Relaxed surfaces of ScTi4N6 (Cmcm)

Miller indices refer to the conventional cell with roughly a = 3.0 Å, b = 9.9 Å, c = 15.3 Å. A slab's termination, or an adsorbate's site, needn't be the most stable one. Unless it was free, the lattice is the bulk crystal's, which may come from another functional.

A (130) slab with CO added as an adsorbate (CN48OSc8Ti32), relaxed in RPBE with the first 56 atoms held:
90
Lattice="6.6909 0 0 0 15.4498 0 0 0 24.1027" pbc="T T F"
N 6.001 3.862 6.193
Sc 3.85 3.862 6.464
N 1.969 2.467 6.677
N 1.969 5.258 6.677
Ti 6.648 2.181 6.899
Ti 6.648 5.544 6.899
N 4.721 1.326 7.131
N 4.721 6.399 7.131
Ti 2.657 0.839 7.39
Ti 2.657 6.886 7.39
N 0.712 0.045 7.507
N 0.712 7.68 7.507
Ti 5.438 8.312 7.836
Ti 5.438 14.863 7.836
N 3.392 8.889 7.894
N 3.392 14.286 7.894
Ti 1.5 9.725 8.229
Ti 1.5 13.45 8.229
N 6.137 10.1 8.279
N 6.137 13.075 8.279
N 2.201 11.587 8.444
Sc 1.82 3.862 8.548
N 4.002 3.862 8.506
Sc 4.459 11.587 8.602
N 6.672 2.524 8.855
N 6.672 5.201 8.855
Ti 4.614 2.126 9.037
Ti 4.614 5.599 9.037
N 2.702 1.338 9.304
N 2.702 6.387 9.304
Ti 0.7 0.82 9.487
Ti 0.7 6.905 9.487
N 5.424 0.025 9.693
N 5.424 7.7 9.693
Ti 3.455 8.512 9.916
Ti 3.455 14.663 9.916
N 1.471 9.065 10.065
N 1.471 14.11 10.065
Ti 6.223 9.861 10.342
Ti 6.223 13.314 10.342
N 4.174 10.232 10.476
N 4.174 12.942 10.476
N 1.999 3.862 10.748
Sc 2.365 11.587 10.749
Sc 6.498 3.862 10.853
N 0.174 11.587 10.855
N 4.69 2.508 11.127
N 4.69 5.217 11.127
Ti 2.641 2.136 11.261
Ti 2.641 5.589 11.261
N 0.702 1.34 11.537
N 0.702 6.385 11.537
Ti 5.408 0.787 11.687
Ti 5.408 6.938 11.687
N 3.44 7.75 11.91
N 3.44 15.425 11.91
Ti 1.441 8.491 12.075
Ti 1.482 14.634 12.111
N 6.146 9.061 12.305
N 6.185 14.061 12.338
Ti 4.226 9.843 12.495
Ti 4.28 13.272 12.558
N 2.162 10.246 12.709
N 2.213 12.926 12.736
Sc 4.374 3.858 12.976
Sc 0.324 11.643 13.016
N 4.834 11.55 13.138
N 6.635 3.865 13.191
Ti 0.696 2.026 13.375
N 2.731 2.361 13.353
N 2.72 5.372 13.352
Ti 0.701 5.72 13.386
N 5.528 1.062 13.743
Ti 3.409 0.555 13.772
N 5.474 6.664 13.757
Ti 3.403 7.159 13.774
N 1.495 15.327 14.131
N 1.439 7.834 14.153
Ti 6.149 8.472 14.172
Ti 6.178 14.677 14.204
N 4.131 9.112 14.542
N 4.171 14.131 14.493
Ti 2.17 9.803 14.593
Ti 2.348 13.302 14.657
N 0.226 10.459 14.995
N 0.327 12.848 15.041
Sc 4.62 11.145 15.231
N 2.682 11.532 15.371
C 0.073 11.676 15.698
O 6.044 11.649 16.775

A (130) slab with H added as an adsorbate (HN48Sc8Ti32), relaxed in RPBE with the first 44 atoms held:
89
Lattice="6.6909 0 0 0 15.4498 0 0 0 24.1027" pbc="T T F"
N 6.001 3.862 6.193
Sc 3.85 3.862 6.464
N 1.969 2.467 6.677
N 1.969 5.258 6.677
Ti 6.648 2.181 6.899
Ti 6.648 5.544 6.899
N 4.721 1.326 7.131
N 4.721 6.399 7.131
Ti 2.657 0.839 7.39
Ti 2.657 6.886 7.39
N 0.712 0.045 7.507
N 0.712 7.68 7.507
Ti 5.438 8.312 7.836
Ti 5.438 14.863 7.836
N 3.392 8.889 7.894
N 3.392 14.286 7.894
Ti 1.5 9.725 8.229
Ti 1.5 13.45 8.229
N 6.137 10.1 8.279
N 6.137 13.075 8.279
N 2.201 11.587 8.444
Sc 1.82 3.862 8.548
N 4.002 3.862 8.506
Sc 4.459 11.587 8.602
N 6.672 2.524 8.855
N 6.672 5.201 8.855
Ti 4.614 2.126 9.037
Ti 4.614 5.599 9.037
N 2.702 1.338 9.304
N 2.702 6.387 9.304
Ti 0.7 0.82 9.487
Ti 0.7 6.905 9.487
N 5.424 0.025 9.693
N 5.424 7.7 9.693
Ti 3.455 8.512 9.916
Ti 3.455 14.663 9.916
N 1.471 9.065 10.065
N 1.471 14.11 10.065
Ti 6.223 9.861 10.342
Ti 6.223 13.314 10.342
N 4.174 10.232 10.476
N 4.174 12.942 10.476
N 1.999 3.862 10.748
Sc 6.498 3.862 10.853
Sc 2.36 11.587 10.734
N 0.175 11.587 10.865
N 4.694 2.508 11.134
N 4.694 5.216 11.134
Ti 2.644 2.131 11.258
Ti 2.644 5.594 11.258
N 0.707 1.333 11.55
N 0.707 6.392 11.55
Ti 5.412 0.778 11.67
Ti 5.412 6.947 11.67
N 3.443 7.74 11.905
N 3.443 15.434 11.905
Ti 1.459 8.503 12.09
Ti 1.459 14.671 12.09
N 6.153 9.065 12.297
N 6.153 14.11 12.297
Ti 4.248 9.851 12.559
Ti 4.248 13.324 12.559
N 2.178 10.234 12.767
N 2.178 12.94 12.767
Sc 4.396 3.862 12.995
Sc 0.351 11.587 13.054
N 4.846 11.587 13.131
N 6.66 3.862 13.163
N 2.725 2.374 13.337
N 2.725 5.351 13.337
Ti 0.672 2.006 13.384
Ti 0.672 5.719 13.384
N 5.483 1.15 13.73
N 5.483 6.575 13.73
Ti 3.457 0.605 13.762
Ti 3.457 7.12 13.762
N 1.492 7.815 14.134
N 1.492 15.36 14.134
Ti 6.163 8.563 14.206
Ti 6.163 14.611 14.206
N 4.153 9.043 14.463
N 4.153 14.132 14.463
Ti 2.156 9.758 14.636
Ti 2.156 13.417 14.636
N 0.205 10.195 14.942
N 0.205 12.979 14.942
Sc 5.055 11.587 15.161
N 2.886 11.587 15.58
H 2.374 11.587 16.474

A (130) slab with OH added as an adsorbate (HN48OSc8Ti32), relaxed in RPBE with the first 44 atoms held:
90
Lattice="6.6909 0 0 0 15.4498 0 0 0 24.1027" pbc="T T F"
N 6.001 3.862 6.193
Sc 3.85 3.862 6.464
N 1.969 2.467 6.677
N 1.969 5.258 6.677
Ti 6.648 2.181 6.899
Ti 6.648 5.544 6.899
N 4.721 1.326 7.131
N 4.721 6.399 7.131
Ti 2.657 0.839 7.39
Ti 2.657 6.886 7.39
N 0.712 0.045 7.507
N 0.712 7.68 7.507
Ti 5.438 8.312 7.836
Ti 5.438 14.863 7.836
N 3.392 8.889 7.894
N 3.392 14.286 7.894
Ti 1.5 9.725 8.229
Ti 1.5 13.45 8.229
N 6.137 10.1 8.279
N 6.137 13.075 8.279
N 2.201 11.587 8.444
Sc 1.82 3.862 8.548
N 4.002 3.862 8.506
Sc 4.459 11.587 8.602
N 6.672 2.524 8.855
N 6.672 5.201 8.855
Ti 4.614 2.126 9.037
Ti 4.614 5.599 9.037
N 2.702 1.338 9.304
N 2.702 6.387 9.304
Ti 0.7 0.82 9.487
Ti 0.7 6.905 9.487
N 5.424 0.025 9.693
N 5.424 7.7 9.693
Ti 3.455 8.512 9.916
Ti 3.455 14.663 9.916
N 1.471 9.065 10.065
N 1.471 14.11 10.065
Ti 6.223 9.861 10.342
Ti 6.223 13.314 10.342
N 4.174 10.232 10.476
N 4.174 12.942 10.476
N 1.999 3.862 10.748
Sc 6.498 3.862 10.853
Sc 2.363 11.576 10.754
N 0.172 11.587 10.851
N 4.685 2.5 11.123
N 4.69 5.215 11.131
Ti 2.632 2.141 11.252
Ti 2.609 5.606 11.309
N 0.703 1.321 11.536
N 0.721 6.436 11.531
Ti 5.401 0.783 11.681
Ti 5.464 6.896 11.723
N 3.447 7.75 11.917
N 3.441 15.417 11.909
Ti 1.464 8.488 12.123
Ti 1.474 14.622 12.118
N 6.162 9.059 12.301
N 6.163 14.106 12.301
Ti 4.243 9.845 12.56
Ti 4.245 13.317 12.567
N 2.195 10.249 12.728
N 2.193 12.924 12.748
Sc 4.389 3.843 12.997
N 6.635 3.825 13.129
Sc 0.351 11.59 13.051
N 4.86 11.586 13.093
N 2.718 2.372 13.313
N 2.735 5.363 13.3
Ti 0.683 1.96 13.379
N 5.456 1.158 13.702
Ti 0.629 5.535 13.744
N 5.476 6.556 13.693
Ti 3.437 0.587 13.763
Ti 3.42 7.146 13.77
N 1.502 7.85 14.108
N 1.442 15.423 14.084
Ti 6.211 8.576 14.216
Ti 6.205 14.607 14.215
N 4.16 9.056 14.461
N 4.135 14.126 14.47
Ti 2.204 9.886 14.668
Ti 2.223 13.251 14.718
N 0.201 10.207 14.911
N 0.202 12.986 14.928
Sc 5.007 11.577 15.135
N 2.863 11.588 15.406
O 0.724 5.193 15.584
H 1.067 5.834 16.224
